Relaxed structures: P63/mmc Tl(10-10) on P63/mmc WSe2(0001)

5 cells of Tl(10-10) on 10 of WSe2(0001), with [2-42-3] along [5-4-10]; the film is strained by +0.3% and −2.9% in the plane and +2.2% along its normal. The learned potential PET-MAD placed the film on the substrate, for up to three pairs of terminations. DFT then relaxed up to 6 Å on each side of the interface, with the rest of the substrate held and the rest of the film rigid, and the same atoms of each slab alone.

The interface (Se80Tl40W40), relaxed in r2SCAN+rVV10:
160
Lattice="-1.6497 8.5719 0 -9.8979 -5.7146 0 0 0 50.4" pbc="T T F"
Se -9.892 -1.912 7.077
Se -6.592 -1.912 7.077
Se -8.242 0.946 7.077
Se -4.942 0.946 7.077
Se -1.643 0.946 7.077
Se -9.892 3.803 7.077
Se -6.592 3.803 7.077
Se -3.293 3.803 7.077
Se -4.942 6.66 7.077
Se -1.643 6.66 7.077
W -9.894 -3.816 8.741
W -8.245 -0.959 8.741
W -4.945 -0.959 8.741
W -9.894 1.898 8.741
W -6.595 1.898 8.741
W -3.296 1.898 8.741
W -8.245 4.755 8.741
W -4.945 4.755 8.741
W -1.646 4.755 8.741
W -3.296 7.613 8.741
Se -9.894 -1.912 10.401
Se -6.595 -1.912 10.401
Se -8.245 0.945 10.401
Se -4.945 0.945 10.401
Se -1.646 0.945 10.401
Se -9.894 3.803 10.401
Se -6.595 3.803 10.401
Se -3.295 3.803 10.401
Se -4.945 6.66 10.401
Se -1.646 6.66 10.401
Se -9.898 -3.81 13.717
Se -6.599 -3.81 13.717
Se -8.248 -0.952 13.717
Se -4.949 -0.952 13.717
Se -1.65 -0.952 13.717
Se -9.898 1.905 13.717
Se -6.599 1.905 13.717
Se -3.299 1.905 13.717
Se -4.949 4.762 13.717
Se -1.65 4.762 13.717
W -8.248 -4.762 15.383
W -9.898 -1.905 15.383
W -6.599 -1.905 15.383
W -3.299 -1.905 15.383
W -8.248 0.952 15.383
W -4.949 0.952 15.383
W -1.65 0.952 15.383
W -6.599 3.81 15.383
W -3.299 3.81 15.383
W -1.65 6.667 15.383
Se -9.898 -3.81 17.05
Se -6.599 -3.81 17.05
Se -8.248 -0.952 17.05
Se -4.949 -0.952 17.05
Se -1.65 -0.952 17.05
Se -9.898 1.905 17.05
Se -6.599 1.905 17.05
Se -3.299 1.905 17.05
Se -4.949 4.762 17.05
Se -1.65 4.762 17.05
Se -8.248 -4.762 20.259
Se -9.898 -1.905 20.259
Se -6.599 -1.905 20.259
Se -3.299 -1.905 20.259
Se -8.248 0.952 20.259
Se -4.949 0.952 20.259
Se -1.65 0.952 20.259
Se -6.599 3.81 20.259
Se -3.299 3.81 20.259
Se -1.65 6.667 20.259
W -9.898 -3.81 21.925
W -6.599 -3.81 21.925
W -8.248 -0.952 21.925
W -4.949 -0.952 21.925
W -1.65 -0.952 21.925
W -9.898 1.905 21.925
W -6.599 1.905 21.925
W -3.299 1.905 21.925
W -4.949 4.762 21.925
W -1.65 4.762 21.925
Se -8.248 -4.762 23.591
Se -9.898 -1.905 23.591
Se -6.599 -1.905 23.591
Se -3.299 -1.905 23.591
Se -8.248 0.952 23.591
Se -4.949 0.952 23.591
Se -1.65 0.952 23.591
Se -6.599 3.81 23.591
Se -3.299 3.81 23.591
Se -1.65 6.667 23.591
Se -9.926 -3.798 26.84
Se -6.623 -3.793 26.833
Se -8.277 -0.935 26.828
Se -4.968 -0.935 26.836
Se -9.93 1.919 26.832
Se -6.622 1.919 26.836
Se -3.32 1.926 26.844
Se -4.965 4.783 26.838
Se -1.676 4.777 26.849
Se -1.673 -0.934 26.851
W -8.273 -4.753 28.501
W -9.914 -1.894 28.503
W -6.627 -1.879 28.493
W -3.327 -1.892 28.512
W -8.285 0.967 28.497
W -4.967 0.967 28.504
W -1.678 0.975 28.515
W -6.614 3.832 28.496
W -3.33 3.827 28.515
W -1.669 6.686 28.513
Se -6.617 -3.786 30.149
Se -6.63 1.922 30.149
Se -9.914 -3.798 30.177
Se -8.27 -0.932 30.172
Se -4.982 -0.937 30.174
Se -1.675 -0.935 30.182
Se -9.919 1.923 30.185
Se -3.329 1.923 30.19
Se -4.978 4.779 30.19
Se -1.666 4.772 30.174
Tl -9.826 -2.005 33.196
Tl -3.497 -0.204 33.23
Tl -2.553 6.047 33.221
Tl -6.131 2.047 33.346
Tl -8.853 4.243 33.305
Tl -6.682 -1.124 34.107
Tl -5.732 5.223 34.107
Tl -0.424 0.596 34.2
Tl -9.308 1.12 34.157
Tl -3.068 2.937 34.174
Tl -8.44 -3.134 36.221
Tl -4.777 0.8 36.233
Tl -7.434 3.123 36.238
Tl -1.175 4.842 36.228
Tl -3.815 7.092 36.227
Tl -5.355 -2.263 37.169
Tl -7.959 0.036 37.176
Tl -1.717 1.741 37.17
Tl -10.603 2.327 37.167
Tl -4.379 4.017 37.158
Tl -9.269 -2.406 39.168
Tl -3 -0.692 39.168
Tl -5.64 1.594 39.168
Tl -8.279 3.88 39.168
Tl -2.01 5.594 39.168
Tl -9.76 -5.553 40.22
Tl -6.131 -1.553 40.22
Tl -8.771 0.733 40.22
Tl -2.502 2.447 40.22
Tl -5.141 4.733 40.22
Tl -7.945 -3.554 42.254
Tl -10.584 -1.268 42.254
Tl -4.315 0.447 42.254
Tl -6.955 2.732 42.254
Tl -3.325 6.733 42.254
Tl -4.811 -2.696 43.297
Tl -7.45 -0.41 43.297
Tl -1.182 1.305 43.297
Tl -10.09 1.876 43.297
Tl -3.821 3.59 43.297

The strained slab of P63/mmc Tl(10-10) alone (Tl40), relaxed in r2SCAN+rVV10:
40
Lattice="-1.6497 8.5719 0 -9.8979 -5.7146 0 0 0 24" pbc="T T F"
Tl -8.908 -2.789 7.062
Tl -2.642 -1.078 7.063
Tl -5.279 1.209 7.062
Tl -7.917 3.498 7.062
Tl -1.651 5.209 7.063
Tl -5.747 -1.936 8.045
Tl -8.387 0.351 8.042
Tl -2.115 2.061 8.043
Tl -11.025 2.635 8.041
Tl -4.755 4.348 8.045
Tl -7.663 -3.85 10.063
Tl -10.302 -1.563 10.063
Tl -4.034 0.152 10.064
Tl -6.674 2.437 10.064
Tl -3.044 6.438 10.063
Tl -7.118 -0.762 11.043
Tl -0.848 0.953 11.043
Tl -9.757 1.524 11.043
Tl -3.486 3.239 11.043
Tl -6.127 5.525 11.043
Tl -9.487 -2.265 13.027
Tl -3.218 -0.551 13.027
Tl -5.858 1.735 13.027
Tl -8.497 4.021 13.027
Tl -2.229 5.735 13.027
Tl -6.349 -1.412 14.079
Tl -0.081 0.303 14.079
Tl -8.989 0.874 14.079
Tl -2.72 2.588 14.079
Tl -5.36 4.874 14.079
Tl -8.163 -3.412 16.113
Tl -4.534 0.588 16.113
Tl -7.173 2.874 16.113
Tl -0.904 4.588 16.113
Tl -3.544 6.874 16.113
Tl -5.029 -2.554 17.157
Tl -7.669 -0.269 17.157
Tl -1.4 1.446 17.157
Tl -10.308 2.017 17.157
Tl -4.039 3.732 17.157
